Relaxed structures: Pna21 ZnSiN2(010) on Fm-3m HfO2(110)

2 cells of ZnSiN2(010) on 3 of HfO2(110), with [001] along [001]; the film is strained by +2.2% and +0.4% in the plane and −0.8% along its normal. The learned potential PET-MAD placed the film on the substrate, for up to three pairs of terminations. DFT then relaxed up to 6 Å on each side of the interface, with the rest of the substrate held and the rest of the film rigid, and the same atoms of each slab alone.

The interface (33 Hf, 48 N, 66 O, 24 Si and 24 Zn atoms), relaxed in r2SCAN+rVV10:
195
Lattice="0 5.0379 0 -10.6871 0 0 0 0 51.2" pbc="T T F"
O -8.905 1.212 6.891
O -5.343 1.212 6.891
O -1.781 1.212 6.891
O -8.905 3.824 6.888
O -5.343 3.824 6.888
O -1.781 3.824 6.888
Hf -7.124 5.034 7.146
Hf -3.561 5.034 7.146
Hf 0.001 5.034 7.146
Hf -8.904 2.517 8.543
Hf -5.342 2.517 8.543
Hf -1.779 2.517 8.543
O -10.686 1.262 8.715
O -7.124 1.262 8.715
O -3.561 1.262 8.715
O -10.685 3.763 8.714
O -7.123 3.763 8.714
O -3.56 3.763 8.714
O -8.905 1.262 10.495
O -5.343 1.262 10.495
O -1.78 1.262 10.495
O -8.905 3.783 10.495
O -5.343 3.783 10.495
O -1.781 3.783 10.495
Hf -7.126 0 10.567
Hf -3.563 0 10.567
Hf -0.001 0 10.567
O -7.125 1.26 12.281
O -3.562 1.26 12.281
O 0 1.26 12.281
Hf -8.906 2.519 12.281
Hf -5.343 2.519 12.281
Hf -1.781 2.519 12.281
O -7.125 3.779 12.281
O -3.562 3.779 12.281
O 0 3.779 12.281
Hf -7.125 0 14.062
Hf -3.562 0 14.062
Hf 0 0 14.062
O -8.906 1.26 14.062
O -5.343 1.26 14.062
O -1.781 1.26 14.062
O -8.906 3.779 14.062
O -5.343 3.779 14.062
O -1.781 3.779 14.062
O -7.125 1.26 15.843
O -3.562 1.26 15.843
O 0 1.26 15.843
Hf -8.906 2.519 15.843
Hf -5.343 2.519 15.843
Hf -1.781 2.519 15.843
O -7.125 3.779 15.843
O -3.562 3.779 15.843
O 0 3.779 15.843
Hf -7.125 0 17.624
Hf -3.562 0 17.624
Hf 0 0 17.624
O -8.906 1.26 17.624
O -5.343 1.26 17.624
O -1.781 1.26 17.624
O -8.906 3.779 17.624
O -5.343 3.779 17.624
O -1.781 3.779 17.624
O -7.125 1.26 19.406
O -3.562 1.26 19.406
O 0 1.26 19.406
Hf -8.906 2.519 19.406
Hf -5.343 2.519 19.406
Hf -1.781 2.519 19.406
O -7.125 3.779 19.406
O -3.562 3.779 19.406
O 0 3.779 19.406
Hf -7.139 0.015 21.106
O -1.789 1.081 21.095
Hf -3.54 0.006 21.216
Hf -0.027 0.007 21.237
O -8.987 1.184 21.187
O -5.287 1.192 21.151
O -8.728 3.653 21.177
O -5.476 3.707 21.217
O -1.812 3.64 21.324
O -7.138 1.202 22.788
O -3.528 1.347 22.932
O -0.148 1.714 22.922
Hf -5.404 2.369 22.929
Hf -8.872 2.458 22.941
O -10.107 4.256 23.086
Hf -1.969 2.667 23.179
O -3.955 3.859 23.222
O -7.138 3.639 23.544
O -1.767 4.425 24.046
O -8.805 1.222 24.65
Hf -0.115 0.465 24.674
O -5.42 1.311 24.659
Hf -7.005 0.028 24.942
Hf -3.537 0.161 24.853
O -1.891 1.663 25.061
O -5.203 4.167 25.735
O -10.408 4.065 25.843
N -7.887 4.404 26.814
N -2.818 4.494 26.767
Zn -2.494 1.423 27.203
Si -9.519 3.803 27.163
Si -4.358 3.811 27.159
N -4.342 2.127 27.331
Zn -7.957 1.258 27.421
N -9.666 2.111 27.351
Zn -1.589 3.933 28.439
N -10.327 4.641 28.481
N -5.061 4.636 28.509
Zn -6.909 3.868 28.596
Si -10.416 1.349 28.678
Si -5.068 1.342 28.659
N -1.416 1.863 28.806
N -6.76 1.848 28.861
N -9.45 1.807 30.085
N -4.104 1.805 30.063
Si -7.759 1.34 30.243
Si -2.413 1.346 30.191
Zn -9.6 3.861 30.212
Zn -4.231 3.859 30.198
N -7.68 4.632 30.343
N -2.314 4.635 30.297
N -7.048 2.116 31.608
N -1.717 2.118 31.578
Zn -5.146 1.337 31.747
Si -6.981 3.86 31.742
Si -1.645 3.865 31.719
Zn -10.513 1.339 31.759
N -10.645 4.337 31.907
N -5.295 4.336 31.903
N -7.967 4.343 33.116
N -2.624 4.343 33.116
Zn -7.829 1.35 33.292
Zn -2.485 1.35 33.292
Si -9.655 3.861 33.282
Si -4.311 3.861 33.282
N -9.73 2.116 33.446
N -4.386 2.116 33.446
N -10.342 4.637 34.676
N -4.998 4.637 34.676
Si -10.425 1.344 34.839
Si -5.082 1.344 34.839
Zn -6.912 3.871 34.826
Zn -1.568 3.871 34.826
N -6.772 1.824 35
N -1.429 1.824 35
N -9.444 1.825 36.22
N -4.101 1.825 36.22
Si -7.755 1.343 36.381
Si -2.411 1.343 36.381
Zn -9.584 3.871 36.392
Zn -4.24 3.871 36.392
N -7.67 4.636 36.54
N -2.326 4.636 36.54
N -7.059 2.116 37.774
N -1.715 2.116 37.774
Zn -10.501 1.35 37.927
Zn -5.157 1.35 37.927
Si -6.983 3.861 37.935
Si -1.64 3.861 37.935
N -10.638 4.341 38.101
N -5.295 4.341 38.101
N -7.967 4.343 39.312
N -2.624 4.343 39.312
Zn -7.83 1.349 39.479
Zn -2.487 1.349 39.479
Si -9.656 3.861 39.483
Si -4.312 3.861 39.483
N -9.731 2.116 39.634
N -4.388 2.116 39.634
N -10.338 4.63 40.881
N -4.995 4.63 40.881
Si -10.418 1.338 41.026
Si -5.074 1.338 41.026
Zn -6.899 3.869 40.974
Zn -1.556 3.869 40.974
N -6.773 1.817 41.173
N -1.429 1.817 41.173
N -9.438 1.829 42.411
N -4.094 1.829 42.411
Si -7.759 1.367 42.58
Si -2.415 1.367 42.58
Zn -9.534 3.858 42.671
Zn -4.19 3.858 42.671
N -7.692 4.659 42.749
N -2.349 4.659 42.749
Si -6.676 3.787 43.801
Si -1.333 3.787 43.801
N -7.016 2.159 43.916
N -1.673 2.159 43.916
Zn -10.611 1.232 44.011
Zn -5.267 1.232 44.011
N -10.578 4.394 44.299
N -5.234 4.394 44.299

The strained slab of Pna21 ZnSiN2(010) alone (48 N, 24 Si and 24 Zn atoms), relaxed in r2SCAN+rVV10:
96
Lattice="0 5.0379 0 -10.6871 0 0 0 0 30.72" pbc="T T F"
N -7.907 4.399 6.67
N -2.564 4.399 6.67
Zn -7.933 1.246 6.956
Zn -2.59 1.246 6.956
N -9.695 2.17 7.046
N -4.352 2.17 7.046
Si -9.356 3.797 7.151
Si -4.013 3.797 7.152
N -10.371 4.671 8.214
N -5.028 4.671 8.214
Zn -6.872 3.87 8.304
Zn -1.528 3.871 8.304
Si -10.438 1.38 8.382
Si -5.094 1.381 8.382
N -6.774 1.845 8.557
N -1.431 1.845 8.557
N -9.453 1.827 9.791
N -4.11 1.827 9.791
Si -7.757 1.353 9.941
Si -2.413 1.353 9.941
Zn -9.581 3.88 9.991
Zn -4.237 3.88 9.991
N -7.676 4.647 10.089
N -2.333 4.648 10.089
N -7.067 2.131 11.334
N -1.723 2.131 11.334
Zn -10.508 1.361 11.487
Zn -5.165 1.361 11.487
Si -6.993 3.875 11.485
Si -1.65 3.875 11.485
N -10.648 4.354 11.657
N -5.304 4.354 11.657
N -7.974 4.355 12.866
N -2.63 4.355 12.866
Zn -7.835 1.363 13.043
Zn -2.492 1.363 13.043
Si -9.662 3.873 13.032
Si -4.318 3.873 13.032
N -9.737 2.128 13.196
N -4.393 2.128 13.196
N -10.349 4.649 14.427
N -5.005 4.649 14.427
Si -10.432 1.356 14.589
Si -5.089 1.356 14.589
Zn -6.918 3.883 14.576
Zn -1.575 3.883 14.576
N -6.779 1.836 14.751
N -1.436 1.836 14.751
N -9.451 1.837 15.97
N -4.108 1.837 15.97
Si -7.762 1.356 16.131
Si -2.418 1.356 16.131
Zn -9.59 3.884 16.143
Zn -4.247 3.884 16.143
N -7.677 4.648 16.291
N -2.333 4.648 16.291
N -7.065 2.128 17.524
N -1.722 2.128 17.524
Zn -10.507 1.362 17.678
Zn -5.164 1.362 17.678
Si -6.99 3.874 17.686
Si -1.647 3.874 17.686
N -10.645 4.354 17.852
N -5.301 4.354 17.852
N -7.974 4.355 19.063
N -2.63 4.355 19.063
Zn -7.837 1.362 19.23
Zn -2.494 1.362 19.23
Si -9.663 3.873 19.233
Si -4.319 3.873 19.233
N -9.738 2.128 19.384
N -4.395 2.128 19.384
N -10.345 4.643 20.631
N -5.002 4.643 20.631
Zn -6.906 3.882 20.725
Zn -1.563 3.882 20.725
Si -10.425 1.35 20.777
Si -5.081 1.35 20.777
N -6.78 1.83 20.924
N -1.436 1.83 20.924
N -9.445 1.841 22.162
N -4.101 1.841 22.162
Si -7.765 1.379 22.331
Si -2.422 1.379 22.331
Zn -9.541 3.87 22.422
Zn -4.197 3.87 22.422
N -7.699 4.671 22.5
N -2.356 4.671 22.5
Si -6.683 3.799 23.552
Si -1.339 3.799 23.552
N -7.023 2.171 23.667
N -1.68 2.171 23.667
Zn -10.617 1.244 23.762
Zn -5.274 1.244 23.762
N -10.585 4.406 24.05
N -5.241 4.406 24.05

The interface (33 Hf, 48 N, 66 O, 24 Si and 24 Zn atoms), relaxed in r2SCAN+rVV10:
195
Lattice="0 5.0379 0 -10.6871 0 0 0 0 50.4" pbc="T T F"
O -8.905 1.212 6.562
O -5.343 1.212 6.562
O -1.781 1.212 6.562
O -8.905 3.824 6.559
O -5.343 3.824 6.559
O -1.781 3.824 6.559
Hf -7.124 5.034 6.817
Hf -3.561 5.034 6.817
Hf 0.001 5.034 6.817
Hf -8.904 2.517 8.214
Hf -5.342 2.517 8.214
Hf -1.779 2.517 8.214
O -10.686 1.262 8.387
O -7.124 1.262 8.387
O -3.561 1.262 8.387
O -10.685 3.763 8.385
O -7.123 3.763 8.385
O -3.56 3.763 8.385
Hf -7.126 0 10.238
Hf -3.563 0 10.238
Hf -0.001 0 10.238
O -8.905 1.262 10.167
O -5.343 1.262 10.167
O -1.78 1.262 10.167
O -8.905 3.783 10.166
O -5.343 3.783 10.166
O -1.781 3.783 10.166
O -7.125 1.26 11.952
O -3.562 1.26 11.952
O 0 1.26 11.952
Hf -8.906 2.519 11.952
Hf -5.343 2.519 11.952
Hf -1.781 2.519 11.952
O -7.125 3.779 11.952
O -3.562 3.779 11.952
O 0 3.779 11.952
Hf -7.125 0 13.733
Hf -3.562 0 13.733
Hf 0 0 13.733
O -8.906 1.26 13.733
O -5.343 1.26 13.733
O -1.781 1.26 13.733
O -8.906 3.779 13.733
O -5.343 3.779 13.733
O -1.781 3.779 13.733
O -7.125 1.26 15.514
O -3.562 1.26 15.514
O 0 1.26 15.514
Hf -8.906 2.519 15.514
Hf -5.343 2.519 15.514
Hf -1.781 2.519 15.514
O -7.125 3.779 15.514
O -3.562 3.779 15.514
O 0 3.779 15.514
Hf -7.125 0 17.296
Hf -3.562 0 17.296
Hf 0 0 17.296
O -8.906 1.26 17.296
O -5.343 1.26 17.296
O -1.781 1.26 17.296
O -8.906 3.779 17.296
O -5.343 3.779 17.296
O -1.781 3.779 17.296
O -7.125 1.26 19.077
O -3.562 1.26 19.077
O 0 1.26 19.077
Hf -8.906 2.519 19.077
Hf -5.343 2.519 19.077
Hf -1.781 2.519 19.077
O -7.125 3.779 19.077
O -3.562 3.779 19.077
O 0 3.779 19.077
O -1.641 1.315 20.85
O -5.355 4.008 20.76
Hf -10.676 5.005 20.805
Hf -7.074 0.043 20.876
Hf -3.618 0.016 20.881
O -9.059 1.353 20.878
O -1.944 3.843 20.86
O -8.733 3.863 20.883
O -5.314 1.466 21.011
O -10.684 3.444 22.086
Hf -1.795 2.563 22.543
Hf -8.913 2.594 22.603
O -7.382 0.987 22.715
O -3.705 3.482 22.708
O -3.228 0.968 22.765
O -7.021 3.496 22.766
Hf -5.384 2.228 22.977
O -10.679 1.253 23.151
O -1.533 3.906 24.083
O -5.301 0.701 24.181
O -9.272 4 24.207
Hf -3.54 4.66 24.438
Hf -7.064 4.649 24.506
Hf -0.181 0.166 24.737
O -5.296 3.401 24.791
O -7.752 1.407 25.24
O -2.076 1.16 25.284
N -2.871 4.106 26.48
N -7.875 4.166 26.5
Si -8.152 0.801 26.713
N -9.903 1.199 26.707
Zn -4.612 3.194 26.747
Si -2.79 0.752 26.786
Zn -9.543 3.186 26.763
N -4.408 1.281 26.889
N -7.137 1.337 28.022
N -1.76 1.271 28.067
Zn -1.947 3.312 28.058
Si -5.431 0.806 28.177
Si -0.107 0.766 28.175
Zn -7.206 3.351 28.185
N -10.673 4.049 28.263
N -5.379 4.11 28.381
N -10.066 1.554 29.538
N -4.771 1.576 29.606
Zn -8.167 0.793 29.725
Zn -2.876 0.797 29.745
Si -10.009 3.3 29.712
Si -4.671 3.317 29.75
N -8.329 3.793 29.887
N -2.977 3.786 29.873
N -5.656 3.799 31.127
N -0.309 3.789 31.077
Zn -5.524 0.799 31.291
Zn -0.168 0.798 31.272
Si -7.342 3.313 31.265
Si -2.002 3.313 31.25
N -7.427 1.572 31.429
N -2.068 1.569 31.429
N -8.029 4.087 32.657
N -2.685 4.087 32.657
Si -8.112 0.794 32.819
Si -2.769 0.794 32.819
Zn -9.942 3.321 32.806
Zn -4.598 3.321 32.806
N -9.803 1.274 32.98
N -4.459 1.274 32.98
N -7.131 1.275 34.2
N -1.788 1.275 34.2
Si -5.441 0.794 34.361
Si -0.098 0.794 34.361
Zn -7.27 3.321 34.373
Zn -1.927 3.321 34.373
N -5.357 4.086 34.52
N -0.013 4.086 34.52
N -10.089 1.566 35.754
N -4.745 1.566 35.754
Zn -8.187 0.8 35.908
Zn -2.844 0.8 35.908
Si -10.014 3.312 35.916
Si -4.67 3.312 35.916
N -8.325 3.792 36.082
N -2.982 3.792 36.082
N -5.654 3.793 37.293
N -0.31 3.793 37.293
Zn -5.515 0.801 37.469
Zn -0.172 0.801 37.469
Si -7.342 3.311 37.459
Si -1.998 3.311 37.459
N -7.417 1.566 37.623
N -2.073 1.566 37.623
N -8.029 4.087 38.853
N -2.685 4.087 38.853
Si -8.108 0.795 39.019
Si -2.764 0.795 39.019
Zn -9.933 3.315 38.989
Zn -4.59 3.315 38.989
N -9.798 1.272 39.167
N -4.454 1.272 39.167
N -7.133 1.268 40.403
N -1.789 1.268 40.403
Si -5.439 0.789 40.542
Si -0.095 0.789 40.542
Zn -7.242 3.312 40.523
Zn -1.899 3.312 40.523
N -10.679 4.078 40.698
N -5.336 4.078 40.698
N -10.104 1.559 41.952
N -4.76 1.559 41.952
Si -10.013 3.3 42.123
Si -4.669 3.3 42.123
Zn -8.246 0.785 42.191
Zn -2.903 0.785 42.191
N -8.338 3.81 42.298
N -2.994 3.81 42.298
Si -7.185 3.091 43.344
Si -1.842 3.091 43.344
N -5.665 3.812 43.444
N -0.321 3.812 43.444
Zn -5.773 0.688 43.512
Zn -0.429 0.688 43.512
N -7.437 1.553 43.831
N -2.094 1.553 43.831

The strained slab of Pna21 ZnSiN2(010) alone (48 N, 24 Si and 24 Zn atoms), relaxed in r2SCAN+rVV10:
96
Lattice="0 5.0379 0 -10.6871 0 0 0 0 30.72" pbc="T T F"
N -7.938 4.043 6.67
N -2.594 4.043 6.67
Zn -9.621 3.198 6.974
Zn -4.278 3.198 6.974
Si -8.181 0.551 7.137
Si -2.838 0.551 7.137
N -9.701 1.273 7.055
N -4.357 1.273 7.055
N -7.033 1.27 8.195
N -1.689 1.27 8.195
Zn -7.127 3.284 8.306
Zn -1.783 3.284 8.306
Si -5.358 0.763 8.37
Si -0.015 0.763 8.371
N -10.615 4.062 8.549
N -5.271 4.062 8.549
N -10.037 1.542 9.799
N -4.694 1.541 9.798
Zn -8.136 0.775 9.974
Zn -2.792 0.775 9.974
Si -9.934 3.288 9.954
Si -4.591 3.288 9.954
N -8.242 3.767 10.099
N -2.898 3.767 10.099
N -5.576 3.772 11.329
N -0.232 3.772 11.329
Zn -5.445 0.775 11.504
Zn -0.102 0.775 11.504
Si -7.265 3.295 11.478
Si -1.922 3.295 11.478
N -7.347 1.55 11.647
N -2.004 1.55 11.647
N -7.953 4.066 12.879
N -2.609 4.066 12.879
Si -8.036 0.773 13.041
Si -2.693 0.773 13.041
Zn -9.866 3.3 13.028
Zn -4.522 3.3 13.028
N -9.727 1.253 13.203
N -4.383 1.253 13.203
N -7.055 1.254 14.422
N -1.712 1.254 14.422
Si -5.366 0.772 14.583
Si -0.022 0.772 14.583
Zn -7.194 3.3 14.595
Zn -1.851 3.3 14.595
N -10.624 4.065 14.743
N -5.281 4.065 14.743
N -10.013 1.545 15.976
N -4.669 1.545 15.976
Zn -8.111 0.779 16.13
Zn -2.768 0.779 16.13
Si -9.938 3.29 16.138
Si -4.594 3.29 16.138
N -8.249 3.77 16.304
N -2.905 3.77 16.304
N -5.578 3.772 17.515
N -0.234 3.772 17.515
Zn -5.439 0.779 17.691
Zn -0.096 0.779 17.691
Si -7.266 3.29 17.681
Si -1.922 3.29 17.681
N -7.341 1.545 17.845
N -1.997 1.545 17.845
N -7.953 4.066 19.075
N -2.609 4.066 19.075
Si -8.032 0.773 19.241
Si -2.688 0.773 19.241
Zn -9.857 3.294 19.211
Zn -4.514 3.294 19.211
N -9.722 1.251 19.39
N -4.378 1.251 19.39
N -7.056 1.247 20.625
N -1.713 1.247 20.625
Zn -7.166 3.291 20.745
Zn -1.823 3.291 20.745
Si -5.363 0.768 20.764
Si -0.019 0.768 20.764
N -10.603 4.057 20.92
N -5.26 4.057 20.92
N -10.028 1.538 22.174
N -4.684 1.538 22.174
Si -9.937 3.279 22.345
Si -4.593 3.279 22.345
Zn -8.17 0.764 22.413
Zn -2.827 0.764 22.413
N -8.262 3.789 22.52
N -2.918 3.789 22.52
Si -7.109 3.07 23.566
Si -1.766 3.07 23.566
Zn -5.697 0.667 23.734
Zn -0.353 0.667 23.734
N -5.589 3.791 23.666
N -0.245 3.791 23.666
N -7.361 1.532 24.053
N -2.018 1.532 24.053
